Relaxed surfaces of Pd3Se8 (R-3)

Miller indices refer to the conventional cell with roughly a = 8.7 Å, c = 10.6 Å. A slab's termination, or an adsorbate's site, needn't be the most stable one. Unless it was free, the lattice is the bulk crystal's, which may come from another functional.

A (10-11) slab (6 Pd and 16 Se atoms), relaxed in r2SCAN with the first 11 atoms held:
22
Lattice="6.1893 0 0 -0.1778 6.1868 0 0 0 24.9495" pbc="T T F"
Se 5.266 3.708 5.865
Se 3.64 0.522 5.976
Pd 5.761 6.04 6.68
Se 2.006 5.32 7.146
Se 0.332 2.26 7.198
Se 3.339 2.05 9.012
Se 4.999 5.145 8.982
Pd 5.745 2.727 9.679
Pd 2.561 5.821 9.679
Se 1.961 3.405 10.346
Se 0.301 0.31 10.375
Se 4.975 3.253 12.109
Se 3.333 0.189 12.164
Pd 5.561 5.661 12.735
Se 1.721 5.022 13.416
Se 0.094 1.846 13.453
Se 3.279 1.856 15.59
Se 4.841 4.926 15.581
Pd 2.407 5.653 16.037
Pd 5.681 2.563 16.055
Se 0.267 0.242 16.781
Se 1.78 3.331 16.791

A (10-11) slab (6 Pd and 16 Se atoms), relaxed in r2SCAN with the first 11 atoms held:
22
Lattice="6.1893 0 0 -0.1778 6.1868 0 0 0 24.9495" pbc="T T F"
Se 0.302 0.334 5.686
Se 1.814 3.421 5.664
Pd 5.716 2.657 6.41
Pd 2.441 5.741 6.43
Se 3.309 1.945 6.868
Se 4.88 5.025 6.904
Se 0.132 1.966 8.982
Se 1.775 5.043 9.029
Pd 5.567 5.729 9.679
Se 3.347 0.229 10.328
Se 4.99 3.306 10.375
Se 0.337 0.346 12.056
Se 1.981 3.427 12.115
Pd 5.757 2.744 12.789
Pd 2.585 5.836 12.797
Se 5.022 5.135 13.429
Se 3.344 2.056 13.498
Se 0.356 2.265 15.254
Se 2.029 5.325 15.314
Pd 5.784 6.046 15.758
Se 3.672 0.532 16.47
Se 5.295 3.717 16.588

A (10-11) slab with H added as an adsorbate (1 H, 6 Pd and 16 Se atoms), relaxed in r2SCAN with the first 11 atoms held:
23
Lattice="6.1893 0 0 -0.1778 6.1868 0 0 0 24.9495" pbc="T T F"
Se 0.302 0.334 5.686
Se 1.814 3.421 5.664
Pd 5.716 2.657 6.41
Pd 2.441 5.741 6.43
Se 3.309 1.945 6.868
Se 4.88 5.025 6.904
Se 0.132 1.966 8.982
Se 1.775 5.043 9.029
Pd 5.567 5.729 9.679
Se 3.347 0.229 10.328
Se 4.99 3.306 10.375
Se 0.338 0.368 12.035
Se 1.989 3.451 12.123
Pd 5.774 2.766 12.773
Pd 2.601 5.866 12.791
Se 3.382 2.086 13.446
Se 5.032 5.15 13.393
Se 0.349 2.218 15.227
Se 1.962 5.346 15.282
Pd 5.781 6.009 15.808
H 3.485 1.699 16.104
Se 3.679 0.348 16.699
Se 5.406 3.67 16.677

A (10-11) slab with H added as an adsorbate (1 H, 6 Pd and 16 Se atoms), relaxed in r2SCAN with the first 11 atoms held:
23
Lattice="6.1893 0 0 -0.1778 6.1868 0 0 0 24.9495" pbc="T T F"
Se 5.266 3.708 5.865
Se 3.64 0.522 5.976
Pd 5.761 6.04 6.68
Se 2.006 5.32 7.146
Se 0.332 2.26 7.198
Se 3.339 2.05 9.012
Se 4.999 5.145 8.982
Pd 5.745 2.727 9.679
Pd 2.561 5.821 9.679
Se 1.961 3.405 10.346
Se 0.301 0.31 10.375
Se 4.957 3.222 12.124
Se 3.358 0.17 12.194
Pd 5.538 5.627 12.77
Se 1.702 4.838 13.289
Se 0.013 1.81 13.537
H 1.956 5.502 14.706
Se 3.386 1.957 15.845
Se 4.941 5.013 15.841
Pd 5.768 2.676 16.322
Pd 2.544 5.778 16.428
Se 0.365 0.359 17.011
Se 1.864 3.419 17.054

A (10-11) slab with O2H added as an adsorbate (1 H, 2 O, 6 Pd and 16 Se atoms), relaxed in r2SCAN with the first 11 atoms held:
25
Lattice="6.1893 0 0 -0.1778 6.1868 0 0 0 24.9495" pbc="T T F"
Se 5.266 3.708 5.865
Se 3.64 0.522 5.976
Pd 5.761 6.04 6.68
Se 2.006 5.32 7.146
Se 0.332 2.26 7.198
Se 3.339 2.05 9.012
Se 4.999 5.145 8.982
Pd 5.745 2.727 9.679
Pd 2.561 5.821 9.679
Se 1.961 3.405 10.346
Se 0.301 0.31 10.375
Se 4.99 3.289 12.071
Se 3.374 0.218 12.16
Pd 5.592 5.698 12.761
Se 0.167 1.898 13.362
Se 1.786 5.057 13.499
Se 3.226 1.961 15.331
Se 4.864 4.989 15.33
Pd 5.636 2.608 15.86
Pd 2.37 5.725 15.894
Se 1.746 3.319 16.622
Se 0.128 0.277 16.656
O 3.005 5.919 17.817
H 3.03 1.477 18.478
O 2.477 0.684 18.563

A (10-11) slab with O2H added as an adsorbate (1 H, 2 O, 6 Pd and 16 Se atoms), relaxed in r2SCAN with the first 11 atoms held:
25
Lattice="6.1893 0 0 -0.1778 6.1868 0 0 0 24.9495" pbc="T T F"
Se 0.302 0.334 5.686
Se 1.814 3.421 5.664
Pd 5.716 2.657 6.41
Pd 2.441 5.741 6.43
Se 3.309 1.945 6.868
Se 4.88 5.025 6.904
Se 0.132 1.966 8.982
Se 1.775 5.043 9.029
Pd 5.567 5.729 9.679
Se 3.347 0.229 10.328
Se 4.99 3.306 10.375
Se 0.345 0.363 12.015
Se 2.004 3.409 12.075
Pd 5.777 2.74 12.771
Pd 2.578 5.84 12.762
Se 5.04 5.153 13.439
Se 3.343 2.052 13.474
Se 0.338 2.164 15.139
Se 2.003 5.193 15.16
Pd 5.763 5.889 15.743
Se 3.577 0.247 16.516
Se 5.173 3.503 16.46
O 0.49 0.21 17.577
H 5.927 1.8 18.234
O 5.77 0.851 18.413

A (10-11) slab with O2H added as an adsorbate (1 H, 2 O, 6 Pd and 16 Se atoms), relaxed in r2SCAN with the first 11 atoms held:
25
Lattice="6.1893 0 0 -0.1778 6.1868 0 0 0 24.9495" pbc="T T F"
Se 0.302 0.334 5.686
Se 1.814 3.421 5.664
Pd 5.716 2.657 6.41
Pd 2.441 5.741 6.43
Se 3.309 1.945 6.868
Se 4.88 5.025 6.904
Se 0.132 1.966 8.982
Se 1.775 5.043 9.029
Pd 5.567 5.729 9.679
Se 3.347 0.229 10.328
Se 4.99 3.306 10.375
Se 0.337 0.383 12.032
Se 1.998 3.461 12.14
Pd 5.785 2.793 12.778
Pd 2.596 5.872 12.793
Se 5.028 5.171 13.386
Se 3.403 2.089 13.46
Se 0.346 2.329 15.243
Se 1.929 5.403 15.311
Pd 5.729 6.119 15.801
Se 3.648 0.605 16.534
Se 5.325 3.769 16.651
O 3.452 5.772 18.076
H 1.7 5.154 18.397
O 2.188 5.925 18.734
